Relaxed structures from a DFT study of SiH2Cl2 adsorbed on fluorinated β-Ga2O3(010), with 2.9 terminal F and 8.7 bridging F per nm²

They can include metastable forms and reference structures, such as a clean host or a free molecule. Learned potentials proposed many of the starting structures, and made any amorphous part.

A slab (Cl2F32Ga48H2O56Si), relaxed in r2SCAN+rVV10 with the first 48 atoms held:
141
Lattice="11.595 0 0 -2.9132 11.8541 0 0 0 31" pbc="T T F"
F 0.421 1.846 5.002
F 6.207 1.847 5.006
F 2.45 10.017 5.001
F 8.243 10.016 5
F 1.438 5.93 5.186
F 7.235 5.929 5.186
F 4.337 5.929 5.371
F 10.134 5.93 5.371
Ga 0.072 5.023 6.224
Ga 5.868 5.022 6.224
Ga 2.802 6.839 6.224
Ga 8.6 6.838 6.224
F 1.545 0.019 6.572
F 7.342 0.02 6.572
Ga 1.179 1.976 6.566
Ga 6.975 1.976 6.567
O 1.456 3.825 6.609
F 4.438 3.794 6.647
O 7.253 3.825 6.608
F 10.237 3.793 6.646
O 1.418 8.035 6.608
O 7.216 8.034 6.609
F -1.565 8.067 6.646
F 4.232 8.066 6.645
Ga 1.692 9.885 6.566
Ga 7.489 9.884 6.566
F 1.327 11.842 6.574
F 7.125 11.844 6.573
O 0.003 5.939 7.832
O 2.871 5.923 7.832
O 5.801 5.938 7.832
O 8.669 5.922 7.832
O 2.711 2.022 7.922
O 8.508 2.022 7.923
Ga 2.882 4.02 7.894
Ga 8.68 4.019 7.893
Ga -0.009 7.841 7.893
Ga 5.79 7.84 7.894
O 0.161 9.838 7.921
O 5.959 9.839 7.92
Ga 4.268 1.071 8.055
Ga 10.066 1.071 8.054
O 0.104 1.823 8.086
O 5.9 1.823 8.087
O 2.77 10.037 8.085
O 8.567 10.038 8.085
Ga -1.396 10.79 8.053
Ga 4.402 10.79 8.053
Ga 5.76 4.85 9.322
Ga -0.034 4.851 9.321
Ga 2.906 7.016 9.319
Ga 8.709 7.005 9.331
O 4.16 3.964 9.372
O 9.952 3.977 9.376
O -1.281 7.885 9.393
O 4.516 7.89 9.375
O 1.539 3.848 9.467
O 7.336 3.855 9.47
O 1.332 8.01 9.47
O 7.136 8.011 9.47
O 4.259 0.056 9.584
O 10.065 0.06 9.588
Ga 1.342 1.856 9.56
Ga 7.14 1.857 9.559
Ga 1.528 9.996 9.557
Ga 7.336 10.002 9.561
O -1.396 11.796 9.592
O 4.409 11.799 9.586
Ga 2.986 4.072 10.888
Ga 8.773 4.087 10.89
O 0.069 5.864 10.867
O 5.872 5.871 10.863
O 2.821 5.984 10.854
O 8.624 6.01 10.89
Ga -0.116 7.778 10.925
Ga 5.697 7.78 10.887
O 2.787 2.083 10.981
O 8.581 2.084 10.976
O 0.078 9.773 10.979
O 5.883 9.774 10.98
Ga 4.359 1.081 11.121
Ga 10.156 1.092 11.124
O 0.167 1.969 11.074
O 5.962 1.96 11.07
O 2.7 9.906 11.073
O 8.507 9.887 11.084
Ga -1.489 10.781 11.142
Ga 4.307 10.777 11.126
O 4.224 4.112 12.365
O 10.007 4.085 12.36
Ga 0.044 4.837 12.386
Ga 5.857 4.865 12.4
Ga 2.845 6.987 12.388
Ga 8.661 7.025 12.432
O 4.469 7.745 12.368
Ga 7.237 1.911 12.549
O 1.614 3.907 12.522
O 7.4 3.895 12.52
O -1.268 7.695 12.487
O 1.297 7.946 12.493
Ga 1.413 9.957 12.546
Ga 7.207 9.954 12.549
O 1.44 0.022 12.631
O 4.315 0 12.617
O 7.248 0.014 12.615
O 10.111 0.002 12.611
Ga 1.44 1.919 12.559
O 7.08 7.954 12.552
O 2.864 2.111 13.849
F 5.681 2.143 13.804
F -0.127 2.157 13.797
O -0.061 9.746 13.783
F 2.967 9.731 13.793
O 5.778 9.759 13.829
F 8.735 9.763 13.811
O 8.655 2.102 13.852
Ga 8.929 3.946 13.877
Ga 3.145 3.958 13.882
F -0.002 5.852 13.903
F 2.769 5.903 13.864
F 5.865 5.939 13.886
F 8.511 5.872 13.858
Ga 5.543 7.906 13.888
Ga -0.038 7.861 13.966
Ga 4.256 0.918 14.221
Ga 10.041 0.911 14.221
Ga -1.394 10.958 14.239
Ga 4.395 10.951 14.221
F 5.786 0.009 15.081
F 11.556 0.043 15.093
F 2.91 0 15.266
F 9.636 7.713 15.274
F 5.76 11.85 15.267
F 3.901 4.088 15.45
F 9.615 4.122 15.477
F 4.801 7.774 15.464
Cl 0.934 7.775 15.904
H -1.556 9.967 16.191
Si 9.431 8.656 16.569
Cl 7.44 8.88 16.779
H -1.557 8.064 17.758
